Relaxed structures: Pnnm CaCl2(100) on P42/mnm SnO2(110)

3 cells of CaCl2(100) on 4 of SnO2(110), with [010] along [1-10]; the film is strained by +3.9% and +3.1% in the plane and −5.2% along its normal. The learned potential PET-MAD placed the film on the substrate, for up to three pairs of terminations. DFT then relaxed up to 6 Å on each side of the interface, with the rest of the substrate held and the rest of the film rigid, and the same atoms of each slab alone.

The interface (18 Ca, 36 Cl, 96 O and 48 Sn atoms), relaxed in r2SCAN+rVV10:
198
Lattice="0 6.7203 0 -12.8193 0 0 0 0 51.2" pbc="T T F"
O -9.616 0 6.737
O -6.411 0 6.737
O -3.206 0 6.737
O -0.001 0 6.737
O -11.217 2.111 7.91
O -8.012 2.111 7.91
O -4.807 2.111 7.91
O -1.602 2.111 7.91
O -11.218 4.6 7.908
O -8.013 4.6 7.908
O -4.808 4.6 7.908
O -1.603 4.6 7.908
Sn -11.217 6.716 7.903
Sn -8.012 6.716 7.903
Sn -4.808 6.716 7.903
Sn -1.603 6.716 7.903
Sn -9.616 3.356 8.173
Sn -6.411 3.356 8.173
Sn -3.206 3.356 8.173
Sn -0.001 3.356 8.173
O -12.818 6.716 9.35
O -9.613 6.716 9.35
O -6.408 6.716 9.35
O -3.203 6.716 9.35
O -9.615 3.359 10.166
O -6.41 3.359 10.166
O -3.205 3.359 10.166
O 0 3.359 10.166
O -11.217 1.313 11.443
O -8.012 1.313 11.443
O -4.807 1.313 11.443
O -1.602 1.313 11.443
O -11.217 5.403 11.445
O -8.012 5.403 11.445
O -4.807 5.403 11.445
O -1.603 5.403 11.445
Sn -9.615 6.718 11.397
Sn -6.41 6.718 11.397
Sn -3.205 6.718 11.397
Sn 0 6.718 11.397
Sn -11.217 3.358 11.486
Sn -8.012 3.358 11.486
Sn -4.808 3.358 11.486
Sn -1.603 3.358 11.486
O -9.614 3.36 12.742
O -6.41 3.36 12.742
O -3.205 3.36 12.742
O 0 3.36 12.742
O -9.614 0 13.491
O -6.41 0 13.491
O -3.205 0 13.491
O 0 0 13.491
Sn -11.217 0 14.797
Sn -8.012 0 14.797
Sn -4.807 0 14.797
Sn -1.602 0 14.797
O -11.217 2.054 14.797
O -8.012 2.054 14.797
O -4.807 2.054 14.797
O -1.602 2.054 14.797
Sn -9.614 3.36 14.797
Sn -6.41 3.36 14.797
Sn -3.205 3.36 14.797
Sn 0 3.36 14.797
O -11.217 4.666 14.797
O -8.012 4.666 14.797
O -4.807 4.666 14.797
O -1.602 4.666 14.797
O -9.614 0 16.103
O -6.41 0 16.103
O -3.205 0 16.103
O 0 0 16.103
O -9.614 3.36 16.851
O -6.41 3.36 16.851
O -3.205 3.36 16.851
O 0 3.36 16.851
Sn -9.614 0 18.157
Sn -6.41 0 18.157
Sn -3.205 0 18.157
Sn 0 0 18.157
O -11.217 1.306 18.157
O -8.012 1.306 18.157
O -4.807 1.306 18.157
O -1.602 1.306 18.157
Sn -11.217 3.36 18.157
Sn -8.012 3.36 18.157
Sn -4.807 3.36 18.157
Sn -1.602 3.36 18.157
O -11.217 5.414 18.157
O -8.012 5.414 18.157
O -4.807 5.414 18.157
O -1.602 5.414 18.157
O -9.614 3.36 19.463
O -6.41 3.36 19.463
O -3.205 3.36 19.463
O 0 3.36 19.463
O -9.614 0 20.211
O -6.41 0 20.211
O -3.205 0 20.211
O 0 0 20.211
O -8.007 2.05 21.522
O -4.803 2.046 21.527
O -1.607 2.046 21.526
O -11.222 2.05 21.522
Sn -9.614 3.361 21.506
Sn -6.403 3.361 21.531
Sn -3.205 3.36 21.549
Sn -0.006 3.361 21.529
O -11.221 4.667 21.502
O -8.008 4.667 21.501
O -4.804 4.663 21.495
O -1.606 4.663 21.495
Sn -11.215 6.718 21.527
Sn -8.014 6.718 21.527
Sn -4.822 6.714 21.473
Sn -1.588 6.714 21.473
O -3.204 6.671 22.734
O -9.614 6.712 22.834
O -6.392 6.692 22.829
O -0.018 6.692 22.83
O -9.614 3.401 23.537
O -6.387 3.399 23.578
O -3.204 3.396 23.617
O -0.023 3.4 23.575
Sn -3.204 6.684 24.694
O -11.239 1.307 24.849
O -7.989 1.306 24.849
O -4.749 1.27 24.829
O -1.66 1.271 24.829
Sn -9.614 0.045 24.895
Sn -6.397 0.002 24.885
Sn -0.011 0.004 24.886
Sn -11.201 3.391 24.867
Sn -8.028 3.39 24.872
O -11.211 5.454 24.935
O -8.017 5.452 24.935
Sn -4.815 3.339 24.975
Sn -1.593 3.339 24.974
O -4.764 5.414 24.956
O -1.644 5.415 24.959
O -12.761 3.281 26.195
O -9.618 3.262 26.184
O -6.466 3.28 26.197
O -3.203 3.244 26.272
Cl -6.097 0.14 27.308
Cl -0.305 0.149 27.31
Cl -9.608 0.282 27.385
Ca -11.567 2.432 27.974
Ca -7.628 2.427 27.989
Ca -3.185 2.718 28.421
Cl -9.599 3.731 29.427
Cl -5.458 3.714 29.398
Cl -0.915 3.718 29.399
Cl -3.192 0.263 29.656
Cl -11.704 0.613 30.13
Cl -7.494 0.611 30.134
Ca -9.601 5.914 31.146
Ca -5.373 5.918 31.14
Ca -1.006 5.92 31.138
Cl -11.736 4.787 32.496
Cl -7.463 4.787 32.496
Cl -3.19 4.787 32.496
Cl -9.6 1.427 32.739
Cl -5.326 1.427 32.739
Cl -1.053 1.427 32.739
Ca -11.736 2.549 34.088
Ca -7.463 2.549 34.088
Ca -3.19 2.549 34.088
Cl -9.6 3.671 35.437
Cl -5.326 3.671 35.437
Cl -1.053 3.671 35.437
Cl -11.736 0.311 35.68
Cl -7.463 0.311 35.68
Cl -3.19 0.311 35.68
Ca -9.6 5.909 37.029
Ca -5.326 5.909 37.029
Ca -1.053 5.909 37.029
Cl -11.736 4.787 38.379
Cl -7.463 4.787 38.379
Cl -3.19 4.787 38.379
Cl -9.6 1.427 38.621
Cl -5.326 1.427 38.621
Cl -1.053 1.427 38.621
Ca -11.737 2.537 39.97
Ca -7.464 2.537 39.97
Ca -3.191 2.537 39.97
Cl -9.601 3.632 41.369
Cl -5.328 3.632 41.369
Cl -1.055 3.632 41.369
Cl -11.738 0.381 41.622
Cl -7.464 0.381 41.622
Cl -3.191 0.381 41.622
Ca -9.601 5.829 42.968
Ca -5.328 5.829 42.968
Ca -1.055 5.829 42.968
Cl -11.738 5.22 44.45
Cl -7.464 5.22 44.45
Cl -3.191 5.22 44.45

The strained slab of Pnnm CaCl2(100) alone (18 Ca and 36 Cl atoms), relaxed in r2SCAN+rVV10:
54
Lattice="0 6.7203 0 -12.8193 0 0 0 0 32" pbc="T T F"
Cl -9.595 1.806 7.154
Cl -5.322 1.801 7.157
Cl -1.049 1.806 7.155
Ca -11.732 2.462 8.6
Ca -7.459 2.462 8.599
Ca -3.185 2.461 8.6
Cl -9.595 3.743 9.943
Cl -5.322 3.744 9.942
Cl -1.049 3.742 9.945
Cl -11.731 0.279 10.206
Cl -7.458 0.279 10.205
Cl -3.185 0.278 10.206
Ca -9.594 5.897 11.59
Ca -5.322 5.897 11.59
Ca -1.048 5.897 11.591
Cl -11.73 4.782 12.94
Cl -7.457 4.782 12.94
Cl -3.184 4.782 12.94
Cl -9.594 1.422 13.182
Cl -5.321 1.422 13.182
Cl -1.048 1.422 13.182
Ca -11.73 2.544 14.531
Ca -7.457 2.544 14.531
Ca -3.184 2.544 14.531
Cl -9.594 3.666 15.881
Cl -5.321 3.666 15.881
Cl -1.048 3.666 15.881
Cl -11.73 0.306 16.123
Cl -7.457 0.306 16.123
Cl -3.184 0.306 16.123
Ca -9.594 5.904 17.473
Ca -5.321 5.904 17.473
Ca -1.048 5.904 17.473
Cl -11.73 4.782 18.822
Cl -7.457 4.782 18.822
Cl -3.184 4.782 18.822
Cl -9.594 1.422 19.064
Cl -5.321 1.422 19.064
Cl -1.048 1.422 19.064
Ca -11.732 2.532 20.413
Ca -7.459 2.532 20.413
Ca -3.185 2.532 20.413
Cl -9.595 3.627 21.812
Cl -5.322 3.627 21.812
Cl -1.049 3.627 21.812
Cl -11.732 0.376 22.065
Cl -7.459 0.376 22.065
Cl -3.186 0.376 22.065
Ca -9.596 5.825 23.412
Ca -5.322 5.825 23.412
Ca -1.049 5.825 23.412
Cl -11.732 5.216 24.893
Cl -7.459 5.216 24.893
Cl -3.186 5.216 24.893
